Relaxed structures from a DFT study of interstitial O in amorphous In-Zn oxide (In:Zn = 1:1)

They can include metastable forms and reference structures, such as a clean host or a free molecule. Learned potentials proposed many of the starting structures, and made any amorphous part.

A periodic cell (In36O91Zn36), relaxed in r2SCAN:
163
Lattice="12.7732 0 0 0 12.7732 0 0 0 12.7732" pbc="T T T"
O 10.947 9.403 0.029
O 4.121 2.705 0.225
O 8.93 5.198 0.185
O 5.167 8.833 0.233
O 1.972 0.342 0.28
Zn 3.501 11.899 0.341
O 7.145 0.88 0.42
Zn 6.57 11.802 0.415
Zn 9.761 6.875 0.54
Zn 1.892 9.499 0.52
O 1.083 7.792 0.59
In 0.18 11.987 0.649
Zn 5.626 1.848 1.142
Zn 0.073 2.453 1.067
O 8.263 8.044 1.098
In 9.282 9.925 1.091
Zn 9.035 1.001 1.196
O 6.216 5.685 1.195
O 3.287 5.815 1.176
Zn 7.482 4.098 1.34
Zn 12.149 8.575 1.341
O 11.627 3.892 1.404
O 3.165 10.416 1.578
O 9.312 11.967 1.67
O 4.446 0.367 1.764
O 12.259 0.753 1.794
O 9.008 2.863 1.795
O 1.737 3.277 1.848
O 0.405 10.274 1.803
O 11.084 7.052 1.936
In 2.652 1.372 2.078
Zn 2.041 6.987 2.125
Zn 4.811 4.897 2.227
In 4.965 9.561 2.251
Zn 7.042 7.05 2.372
O 6.493 11.118 2.392
O 5.941 3.208 2.54
Zn 12.028 5.404 2.502
O 5.362 7.766 3.121
O 0.92 5.897 3.343
O 9.482 9.524 3.301
Zn 5.072 12.243 3.336
In 1.97 10.494 3.405
In 8.444 11.406 3.44
In 10.116 3.173 3.542
O 1.796 12.75 3.53
O 8.195 6.166 3.589
O 2.284 8.287 3.632
In 1.998 4.162 3.826
In 10.016 7.14 3.824
In 12.441 0.185 3.874
O 4.063 10.666 3.935
O 3.021 2.286 4.036
O 3.967 4.949 3.952
O 10.875 5.022 4.14
O 11.787 2.129 4.293
In 5.024 2.786 4.34
O 10.569 12.104 4.307
O 11.764 8.184 4.408
In 4.111 7.048 4.65
In 11.054 10.088 4.737
O 0.268 10.901 4.702
O 5.009 0.644 4.856
O 8.838 2.148 4.859
In 0.801 7.411 5.027
O 8.067 11.897 5.344
In 2.642 0.784 5.511
Zn 7.783 5.929 5.472
Zn 9.602 0.51 5.571
O 1.237 3.82 5.704
O 5.861 6.402 5.769
Zn 4.249 10.546 5.815
O 9.559 6.745 5.923
O 2.53 6.601 6.008
Zn 6.357 12.598 5.959
Zn 7.629 2.885 6.111
In 12.406 2.649 6.225
O 5.543 3.185 6.234
Zn 10.878 5.328 6.182
O 4.256 8.645 6.204
O 0.596 0.819 6.392
O 2.726 11.614 6.436
Zn 0.902 10.858 6.549
O 10.043 9.854 6.623
O 5.995 10.744 6.558
O 12.56 6.274 6.716
Zn 8.051 10.382 6.73
Zn 5.957 8.055 6.845
O 0.983 8.874 6.781
O 7.688 4.624 6.933
O 7.079 1.218 7.148
O 10.889 3.646 7.161
In 5.407 5.004 7.308
In 1.566 5.168 7.266
Zn 9.552 8.027 7.321
O 10.193 0.174 7.377
O 3.332 1.53 7.386
O 7.643 8.45 7.609
In 2.87 8.368 7.69
Zn 10.751 11.137 7.961
In 5.315 1.821 8.128
O 3.413 4.59 8.155
In 12.637 7.806 8.203
O 12.711 11.209 8.193
Zn 0.147 0.449 8.318
Zn 3.034 12.322 8.258
In 8.485 0.531 8.499
O 5.171 6.873 8.541
Zn 5.827 10.836 8.483
O 7.805 11.313 8.45
O 0.819 3.599 8.605
Zn 2.577 2.76 8.688
O 4.872 12.477 8.733
Zn 7.811 4.075 8.808
O 1.776 6.898 8.828
O 10.695 7.521 8.848
Zn 10.618 2.853 8.909
O 5.844 3.735 9.005
O 2.997 9.97 9.064
O 8.743 2.474 9.362
O 11.748 1.395 9.522
In 7.05 7.614 9.515
O 1.692 0.015 9.601
O 8.216 5.732 9.73
In 3.591 5.956 9.772
Zn 10.107 5.917 9.933
O 6.041 9.586 9.949
O 10.367 10.773 9.871
In 1.059 10.78 10.045
O 0.127 8.803 10.175
O 6.188 1.438 10.275
O 3.49 2.009 10.285
In 8.206 10.622 10.37
In 0.138 4.064 10.527
O 10.823 4.125 10.514
Zn 4.772 0.201 10.605
O 8.729 12.716 10.57
O 8.655 8.571 10.656
In 10.791 8.893 10.736
In 10.818 0.073 10.821
In 4.195 9.663 10.997
In 5.162 3.151 11.079
O 1.765 5.257 11.121
Zn 1.899 1.188 11.207
O 3.363 7.65 11.152
In 1.238 7.322 11.283
In 7.956 1.743 11.351
O 4.36 5.01 11.442
O 6.456 6.976 11.43
O 12.205 6.186 11.545
O 10.869 6.829 11.548
O 12.458 11.816 11.48
Zn 7.523 5.384 11.601
O 2.325 10.455 11.713
O 4.961 11.612 11.902
O 0.893 2.749 11.99
O 7.058 3.53 12.069
O 9.994 1.625 12.241
Zn 7.113 8.593 12.353
O 7.77 10.484 12.439
In 10.255 3.665 12.666
In 2.603 4.125 12.744
In 4.76 6.744 12.674

A periodic cell (In36O91Zn36), relaxed in HSE06:
163
Lattice="12.7732 0 0 0 12.7732 0 0 0 12.7732" pbc="T T T"
O 10.919 9.371 0.023
O 4.172 2.751 0.167
O 8.952 5.203 0.181
O 1.987 0.356 0.283
O 5.146 8.816 0.255
O 7.139 0.891 0.422
Zn 6.586 11.803 0.423
Zn 3.514 11.914 0.369
Zn 9.766 6.891 0.544
Zn 1.892 9.517 0.528
O 1.089 7.805 0.58
In 0.21 12.007 0.634
Zn 0.109 2.476 1.034
Zn 5.606 1.856 1.14
O 3.298 5.812 1.15
O 8.26 8.062 1.1
In 9.282 9.931 1.087
Zn 9.024 1.016 1.196
O 11.716 3.96 1.243
O 6.222 5.689 1.2
Zn 7.499 4.101 1.33
Zn 12.15 8.573 1.319
O 3.16 10.429 1.592
O 9.259 11.966 1.679
O 4.41 0.405 1.79
O 12.311 0.767 1.783
O 9.047 2.879 1.824
O 0.4 10.299 1.783
O 1.784 3.258 1.853
O 11.079 7.057 1.952
In 2.602 1.34 2.135
Zn 2.029 6.965 2.111
Zn 4.815 4.882 2.213
In 4.938 9.547 2.263
Zn 7.036 7.061 2.377
O 6.458 11.102 2.393
Zn 12.008 5.381 2.477
O 5.936 3.197 2.554
O 5.346 7.774 3.149
O 0.907 5.875 3.323
O 9.477 9.538 3.289
Zn 5.034 12.228 3.334
In 1.945 10.48 3.404
In 8.407 11.374 3.434
In 10.062 3.149 3.615
O 8.191 6.202 3.609
O 2.24 8.294 3.608
O 1.766 12.737 3.561
In 12.413 0.169 3.846
In 2.007 4.167 3.828
In 10.025 7.112 3.834
O 3.962 4.941 3.935
O 4.03 10.65 3.941
O 2.998 2.273 4.075
O 10.86 4.99 4.122
O 11.749 2.096 4.296
In 5.004 2.759 4.335
O 10.563 12.089 4.296
O 11.741 8.175 4.435
In 4.113 7.025 4.665
In 11.031 10.08 4.733
O 0.244 10.889 4.693
O 5.006 0.632 4.851
O 8.803 2.118 4.887
In 0.789 7.406 5.004
O 8.045 11.866 5.327
In 2.631 0.776 5.543
Zn 7.779 5.941 5.491
Zn 9.582 0.466 5.572
O 1.214 3.836 5.688
O 5.844 6.387 5.782
Zn 4.245 10.525 5.814
O 2.501 6.584 5.944
O 9.57 6.725 5.931
Zn 6.35 12.589 5.966
Zn 7.592 2.862 6.133
In 12.411 2.641 6.195
O 5.537 3.173 6.212
Zn 10.899 5.322 6.19
O 4.231 8.623 6.237
O 0.608 0.84 6.42
O 2.718 11.609 6.446
Zn 0.885 10.862 6.541
O 10.037 9.856 6.618
O 5.976 10.744 6.577
O 12.574 6.276 6.719
Zn 8.032 10.372 6.747
O 0.961 8.871 6.778
O 7.677 4.61 6.933
Zn 5.927 8.013 6.895
O 7.058 1.198 7.176
O 10.92 3.63 7.15
In 1.577 5.176 7.245
In 5.421 4.976 7.305
Zn 9.55 8.029 7.314
O 10.16 0.158 7.383
O 3.341 1.53 7.392
O 7.636 8.44 7.613
In 2.827 8.43 7.694
Zn 10.748 11.136 7.966
In 5.306 1.8 8.148
O 3.426 4.623 8.132
In 12.646 7.791 8.203
O 12.713 11.211 8.199
Zn 0.16 0.446 8.336
Zn 3.038 12.299 8.276
In 8.478 0.531 8.512
Zn 5.834 10.841 8.504
O 7.805 11.312 8.472
O 0.849 3.649 8.63
O 5.234 6.834 8.56
Zn 2.596 2.789 8.678
Zn 7.814 4.074 8.813
O 1.806 6.92 8.794
O 10.712 7.527 8.836
O 4.87 12.476 8.758
Zn 10.638 2.85 8.912
O 5.846 3.706 8.987
O 2.984 9.999 9.069
O 8.755 2.47 9.36
O 11.737 1.374 9.522
In 7.067 7.617 9.531
O 1.696 0.008 9.621
O 8.229 5.731 9.735
In 3.605 5.981 9.748
Zn 10.118 5.922 9.933
O 10.375 10.769 9.881
O 6.023 9.575 9.965
In 1.047 10.787 10.055
O 0.138 8.803 10.166
O 6.204 1.443 10.287
O 3.522 2.02 10.262
In 8.229 10.622 10.373
In 0.168 4.113 10.541
O 10.862 4.132 10.507
Zn 4.793 0.21 10.623
O 8.67 8.582 10.634
O 8.741 12.718 10.573
In 10.799 8.889 10.725
In 10.816 0.075 10.82
In 4.189 9.671 11.006
In 5.187 3.172 11.059
O 1.791 5.292 11.129
O 3.373 7.665 11.134
Zn 1.936 1.211 11.198
In 1.26 7.341 11.287
In 7.961 1.741 11.351
O 4.388 5.033 11.396
O 6.477 6.993 11.443
O 12.22 6.224 11.497
O 10.908 6.832 11.533
O 12.435 11.811 11.494
Zn 7.539 5.396 11.606
O 2.319 10.446 11.706
O 4.956 11.615 11.921
O 0.95 2.779 11.962
O 7.085 3.533 12.057
O 9.981 1.639 12.24
Zn 7.095 8.613 12.369
O 7.779 10.488 12.43
In 10.259 3.673 12.641
In 2.631 4.126 12.727
In 4.771 6.735 12.655

A periodic cell (In36O91Zn36, charge -1, net moment 1 μB), relaxed in HSE06:
163
Lattice="12.7732 0 0 0 12.7732 0 0 0 12.7732" pbc="T T T"
O 10.91 9.577 0.066
O 8.951 5.217 0.276
O 5.175 8.82 0.286
O 1.949 0.352 0.359
O 7.137 0.903 0.436
O 4.264 3.082 0.434
Zn 1.833 9.421 0.425
Zn 3.432 11.859 0.391
Zn 9.806 6.935 0.46
Zn 6.541 11.822 0.458
O 0.885 7.79 0.563
In 0.142 12.018 0.663
Zn 0.082 2.475 1.058
O 11.818 4.065 1.12
O 3.215 5.867 1.128
O 8.256 8.051 1.088
In 9.215 9.95 1.114
Zn 9.02 1.022 1.226
Zn 5.627 1.841 1.196
O 6.161 5.674 1.161
Zn 7.523 4.132 1.41
Zn 12.041 8.67 1.409
O 3.097 10.325 1.556
O 9.212 11.981 1.725
O 4.378 0.42 1.776
O 12.254 0.786 1.826
O 0.366 10.321 1.79
O 9.126 2.881 1.859
O 1.746 3.251 1.888
Zn 4.736 4.599 1.923
O 11.027 7.094 1.971
Zn 1.943 6.987 2.075
In 2.574 1.35 2.196
Zn 6.99 7.016 2.341
In 4.907 9.551 2.267
O 6.425 11.124 2.425
Zn 11.953 5.394 2.473
O 6.111 3.12 2.607
O 5.379 7.817 3.195
O 0.863 5.86 3.279
O 9.421 9.544 3.321
Zn 5.01 12.261 3.34
In 1.894 10.478 3.373
O 2.123 8.337 3.542
In 8.371 11.39 3.477
O 8.146 6.189 3.613
O 1.746 12.738 3.592
In 10.043 3.128 3.708
O 4.061 4.828 3.768
In 9.969 7.135 3.822
In 12.396 0.178 3.895
In 2.038 4.233 3.866
O 3.986 10.678 3.908
O 3.005 2.283 4.109
O 10.826 4.989 4.116
In 5.016 2.824 4.335
O 10.527 12.096 4.315
O 11.709 2.072 4.415
O 11.703 8.189 4.424
In 4.181 6.894 4.596
O 0.204 10.913 4.709
In 11.002 10.086 4.751
O 4.992 0.652 4.863
O 8.767 2.107 4.947
In 0.776 7.403 4.96
O 8.013 11.875 5.375
Zn 7.772 5.93 5.505
Zn 9.58 0.462 5.612
In 2.667 0.789 5.587
O 2.489 6.34 5.622
O 1.237 3.788 5.696
O 5.839 6.349 5.803
Zn 4.229 10.48 5.763
O 9.561 6.727 5.925
Zn 6.311 12.602 5.992
Zn 7.57 2.879 6.188
O 5.538 3.188 6.239
Zn 10.926 5.34 6.174
O 4.164 8.566 6.219
In 12.453 2.636 6.301
O 0.638 0.817 6.466
Zn 0.848 10.9 6.55
O 2.721 11.589 6.464
O 12.616 6.277 6.625
O 10.004 9.889 6.628
O 5.915 10.752 6.6
O 0.924 8.877 6.769
Zn 7.988 10.366 6.768
Zn 5.868 7.989 6.917
O 7.689 4.629 6.986
O 7.049 1.196 7.207
O 10.928 3.66 7.18
In 1.632 5.181 7.202
Zn 9.519 8.047 7.292
O 10.184 0.176 7.422
O 3.4 1.516 7.45
In 5.429 4.968 7.366
O 7.598 8.451 7.594
In 2.785 8.64 7.708
Zn 10.739 11.124 7.996
In 5.348 1.808 8.234
O 3.44 4.64 8.189
In 12.636 7.704 8.22
O 12.701 11.234 8.232
Zn 3.062 12.252 8.313
Zn 0.174 0.471 8.391
In 8.485 0.536 8.519
O 0.91 3.508 8.527
Zn 5.81 10.857 8.528
O 7.787 11.328 8.479
O 5.317 6.827 8.575
O 1.957 6.952 8.576
Zn 2.69 2.787 8.736
O 10.638 7.686 8.836
O 4.884 12.501 8.839
Zn 10.567 2.91 8.93
Zn 7.854 4.172 8.885
O 5.885 3.735 9.053
O 2.986 10.132 9.096
O 8.721 2.49 9.37
In 7.111 7.622 9.545
O 1.702 0.011 9.638
O 11.751 1.475 9.563
O 12.442 5.996 9.566
In 3.575 6.176 9.724
O 8.387 5.785 9.821
O 10.338 10.84 9.92
O 6.017 9.601 9.984
Zn 10.318 6.008 10.06
In 1.019 10.782 10.095
O 0.105 8.812 10.199
O 6.144 1.502 10.375
O 3.505 2.042 10.425
In 0.136 3.863 10.405
In 8.165 10.675 10.407
O 10.848 4.114 10.643
O 8.704 12.763 10.578
Zn 4.739 0.255 10.698
O 8.609 8.649 10.683
In 10.792 0.128 10.831
In 10.733 8.957 10.768
In 5.165 3.273 11.132
O 3.42 7.723 11.144
In 4.19 9.679 11.057
Zn 1.888 1.13 11.244
O 4.129 5.032 11.347
O 1.394 5.29 11.347
In 7.935 1.778 11.373
O 6.443 6.958 11.427
In 0.423 7.075 11.427
O 12.451 11.92 11.491
Zn 7.591 5.44 11.665
O 11.038 7.009 11.651
O 2.311 10.52 11.735
O 0.935 2.692 11.963
O 4.925 11.634 11.969
O 7.083 3.577 12.077
O 9.956 1.633 12.267
Zn 7.08 8.598 12.368
O 7.729 10.517 12.46
In 4.692 6.752 12.623
In 10.244 3.671 12.698
In 2.487 4.169 12.75

A periodic cell (In36O91Zn36, charge -2), relaxed in r2SCAN:
163
Lattice="12.7732 0 0 0 12.7732 0 0 0 12.7732" pbc="T T T"
O 10.957 9.665 0.05
O 8.944 5.2 0.309
O 5.229 8.837 0.268
O 1.924 0.355 0.352
Zn 1.845 9.368 0.378
Zn 3.399 11.849 0.367
Zn 6.526 11.827 0.444
O 7.148 0.896 0.455
O 4.26 3.055 0.475
Zn 9.791 6.916 0.469
O 0.876 7.752 0.544
In 0.097 11.997 0.694
Zn 0.081 2.47 1.039
O 3.229 5.874 1.149
O 8.264 8.042 1.102
In 9.235 9.946 1.107
Zn 9.037 1.01 1.243
Zn 5.644 1.83 1.209
O 11.821 4.066 1.162
O 6.166 5.671 1.18
Zn 7.527 4.136 1.416
Zn 12.04 8.658 1.369
O 3.097 10.29 1.528
O 9.274 11.98 1.716
O 4.39 0.392 1.752
O 0.376 10.28 1.798
O 12.259 0.803 1.859
O 9.125 2.869 1.854
O 1.732 3.272 1.88
Zn 4.736 4.595 1.927
O 11.027 7.104 1.971
Zn 1.947 6.995 2.07
In 2.591 1.367 2.164
In 4.935 9.563 2.247
Zn 7 7.013 2.346
O 6.448 11.149 2.417
Zn 11.957 5.411 2.486
O 6.136 3.119 2.608
O 5.415 7.832 3.196
O 0.863 5.879 3.284
O 9.423 9.534 3.32
Zn 5.036 12.276 3.335
In 1.913 10.464 3.361
In 8.395 11.415 3.469
O 8.143 6.157 3.611
O 2.192 8.305 3.569
O 1.777 12.734 3.58
In 10.045 3.149 3.706
O 4.077 4.836 3.768
In 9.961 7.151 3.827
In 2.038 4.242 3.875
O 4.009 10.69 3.891
In 12.432 0.213 3.961
O 3.019 2.293 4.082
O 10.83 5.016 4.132
In 5.03 2.848 4.345
O 10.538 12.116 4.304
O 11.714 8.187 4.431
O 11.691 2.098 4.465
In 4.158 6.924 4.573
In 11.018 10.097 4.73
O 0.229 10.904 4.704
O 4.987 0.663 4.86
O 8.739 2.116 4.932
In 0.78 7.393 4.99
O 8.008 11.913 5.365
Zn 7.752 5.931 5.503
Zn 9.59 0.491 5.595
In 2.667 0.782 5.561
O 2.495 6.29 5.631
O 1.254 3.741 5.704
O 5.822 6.346 5.799
Zn 4.226 10.483 5.75
O 9.538 6.736 5.931
Zn 6.307 12.62 5.985
Zn 7.567 2.895 6.192
Zn 10.886 5.332 6.196
O 4.162 8.57 6.191
O 5.515 3.189 6.275
O 0.606 0.771 6.401
In 12.446 2.64 6.379
Zn 0.852 10.846 6.549
O 2.717 11.567 6.452
O 12.598 6.228 6.62
O 9.965 9.925 6.575
O 5.912 10.768 6.581
Zn 7.977 10.379 6.732
O 0.921 8.837 6.772
Zn 5.855 7.989 6.909
O 7.683 4.64 6.986
O 7.057 1.206 7.198
O 10.869 3.66 7.21
In 1.624 5.147 7.222
Zn 9.513 8.086 7.27
O 10.21 0.155 7.383
O 3.385 1.489 7.442
In 5.396 4.986 7.397
O 7.577 8.46 7.573
In 2.795 8.623 7.713
Zn 10.731 11.086 7.98
In 5.347 1.814 8.232
O 12.693 11.205 8.214
Zn 0.133 0.436 8.347
O 3.413 4.585 8.252
In 12.609 7.613 8.271
Zn 3.057 12.239 8.297
O 7.788 11.33 8.447
In 8.518 0.537 8.498
O 0.871 3.408 8.465
Zn 5.806 10.862 8.509
O 5.272 6.843 8.586
O 1.968 6.939 8.565
Zn 2.655 2.721 8.753
O 10.612 7.893 8.804
O 4.877 12.5 8.842
Zn 7.88 4.183 8.878
Zn 10.567 2.926 8.989
O 5.908 3.743 9.068
O 3.003 10.141 9.091
O 8.706 2.489 9.375
O 11.708 1.419 9.507
In 7.12 7.61 9.527
O 1.685 0.019 9.603
O 12.355 5.954 9.602
O 8.444 5.792 9.798
In 3.497 6.14 9.794
O 10.337 10.872 9.913
Zn 10.397 6.006 10.032
O 6.036 9.615 9.964
In 1.015 10.776 10.09
O 0.124 8.814 10.227
In 0.144 3.983 10.342
O 6.125 1.486 10.393
O 3.478 2.027 10.449
In 8.138 10.683 10.397
O 8.672 12.759 10.569
Zn 4.679 0.269 10.703
O 10.833 4.03 10.702
O 8.588 8.658 10.71
In 10.732 8.97 10.748
In 10.784 0.106 10.837
In 4.208 9.688 11.049
In 5.176 3.259 11.143
Zn 1.799 1.127 11.23
O 3.433 7.737 11.179
O 1.545 5.318 11.285
In 7.939 1.773 11.378
O 4.198 5.032 11.395
O 6.481 6.935 11.424
In 0.371 7.014 11.384
O 12.501 11.968 11.487
Zn 7.647 5.425 11.635
O 10.989 7.039 11.695
O 2.321 10.534 11.737
O 0.901 2.728 11.936
O 4.923 11.64 11.962
O 7.099 3.579 12.089
O 9.966 1.582 12.29
Zn 7.125 8.585 12.348
O 7.73 10.527 12.472
In 4.727 6.759 12.641
In 10.255 3.643 12.716
In 2.493 4.166 12.755

A periodic cell (In36O91Zn36, charge -2), relaxed in HSE06:
163
Lattice="12.7732 0 0 0 12.7732 0 0 0 12.7732" pbc="T T T"
O 10.929 9.645 0.054
O 8.962 5.191 0.29
O 5.21 8.817 0.284
O 1.933 0.356 0.352
O 7.111 0.902 0.426
O 4.281 3.088 0.422
Zn 1.833 9.395 0.396
Zn 3.404 11.85 0.376
Zn 6.524 11.82 0.446
Zn 9.784 6.921 0.481
O 0.878 7.773 0.55
In 0.125 12.004 0.672
Zn 0.105 2.469 1.027
O 3.252 5.882 1.145
O 8.255 8.057 1.092
In 9.22 9.954 1.096
Zn 8.983 1.011 1.226
Zn 5.609 1.835 1.198
O 6.175 5.675 1.177
O 11.738 3.97 1.276
Zn 7.514 4.125 1.385
Zn 12.033 8.66 1.362
O 3.094 10.302 1.542
O 9.201 11.977 1.718
O 4.359 0.413 1.771
O 12.288 0.784 1.844
O 0.371 10.304 1.787
O 9.083 2.861 1.86
O 1.758 3.254 1.886
Zn 4.743 4.614 1.94
O 11.027 7.095 1.982
Zn 1.942 6.986 2.067
In 2.554 1.338 2.198
Zn 6.993 7.026 2.347
In 4.909 9.543 2.255
O 6.412 11.125 2.417
Zn 11.954 5.405 2.496
O 6.092 3.114 2.608
O 5.378 7.82 3.205
O 0.87 5.86 3.28
O 9.42 9.547 3.305
Zn 4.995 12.254 3.333
In 1.891 10.458 3.363
In 8.358 11.381 3.461
O 8.145 6.218 3.629
O 2.13 8.321 3.558
O 1.758 12.721 3.6
In 10.077 3.129 3.664
O 4.058 4.823 3.781
In 9.979 7.13 3.843
In 12.413 0.189 3.919
In 2.033 4.232 3.88
O 3.982 10.666 3.9
O 2.992 2.276 4.109
O 10.817 4.996 4.139
In 5.002 2.82 4.335
O 10.536 12.105 4.282
O 11.717 2.079 4.435
O 11.703 8.189 4.44
In 4.168 6.899 4.599
In 11.001 10.095 4.722
O 0.209 10.902 4.706
O 4.976 0.647 4.855
O 8.786 2.128 4.923
In 0.771 7.398 4.988
O 7.997 11.903 5.341
Zn 7.771 5.947 5.516
Zn 9.582 0.471 5.574
In 2.661 0.776 5.588
O 2.485 6.314 5.622
O 1.238 3.773 5.707
O 5.828 6.344 5.803
Zn 4.223 10.472 5.757
O 9.562 6.731 5.945
Zn 6.306 12.62 5.984
Zn 7.583 2.88 6.168
O 5.547 3.18 6.233
Zn 10.908 5.323 6.202
O 4.156 8.564 6.227
In 12.449 2.637 6.336
O 0.632 0.807 6.446
O 2.712 11.571 6.464
O 12.615 6.241 6.63
O 9.968 9.933 6.566
O 5.91 10.769 6.583
Zn 0.841 10.851 6.55
Zn 7.977 10.386 6.74
O 0.905 8.838 6.784
Zn 5.857 7.978 6.927
O 7.691 4.627 6.973
O 7.064 1.2 7.2
O 10.92 3.651 7.222
In 1.634 5.164 7.222
Zn 9.528 8.097 7.269
O 10.186 0.147 7.371
O 3.415 1.504 7.442
In 5.433 4.957 7.365
O 7.587 8.46 7.578
In 2.765 8.648 7.712
Zn 10.734 11.096 7.983
In 5.365 1.803 8.235
O 3.449 4.62 8.202
O 12.697 11.21 8.224
In 12.618 7.608 8.283
Zn 3.061 12.238 8.312
Zn 0.153 0.438 8.371
In 8.524 0.54 8.497
O 0.914 3.464 8.515
Zn 5.816 10.867 8.512
O 7.79 11.338 8.455
O 5.35 6.809 8.579
O 1.999 6.946 8.567
Zn 2.689 2.756 8.738
O 10.632 7.903 8.803
O 4.882 12.501 8.841
Zn 7.889 4.18 8.867
Zn 10.596 2.913 9.003
O 5.911 3.731 9.045
O 2.992 10.143 9.093
O 8.723 2.488 9.368
O 11.695 1.386 9.515
In 7.151 7.612 9.531
O 1.694 0.009 9.627
O 12.376 5.979 9.622
In 3.593 6.181 9.726
O 8.461 5.79 9.792
O 10.327 10.869 9.918
O 6.03 9.614 9.969
Zn 10.414 6.01 10.051
In 1.014 10.779 10.098
O 0.123 8.825 10.236
O 6.128 1.503 10.379
O 3.495 2.035 10.437
In 0.173 4.022 10.371
In 8.144 10.686 10.392
O 8.673 12.764 10.561
Zn 4.701 0.273 10.698
O 10.87 4.027 10.721
O 8.591 8.669 10.698
In 10.729 8.974 10.744
In 10.773 0.099 10.842
In 4.208 9.692 11.045
In 5.174 3.278 11.123
O 3.486 7.735 11.136
Zn 1.829 1.152 11.229
O 4.163 5.04 11.342
In 7.931 1.775 11.361
O 1.456 5.328 11.426
O 6.487 6.934 11.417
In 0.357 7.042 11.401
O 12.469 11.938 11.493
Zn 7.663 5.428 11.624
O 10.987 7.058 11.7
O 2.324 10.522 11.732
O 0.913 2.73 11.942
O 4.913 11.641 11.961
O 7.098 3.582 12.059
O 9.939 1.586 12.284
Zn 7.106 8.593 12.346
O 7.727 10.529 12.455
In 4.729 6.747 12.615
In 10.254 3.629 12.719
In 2.51 4.171 12.768
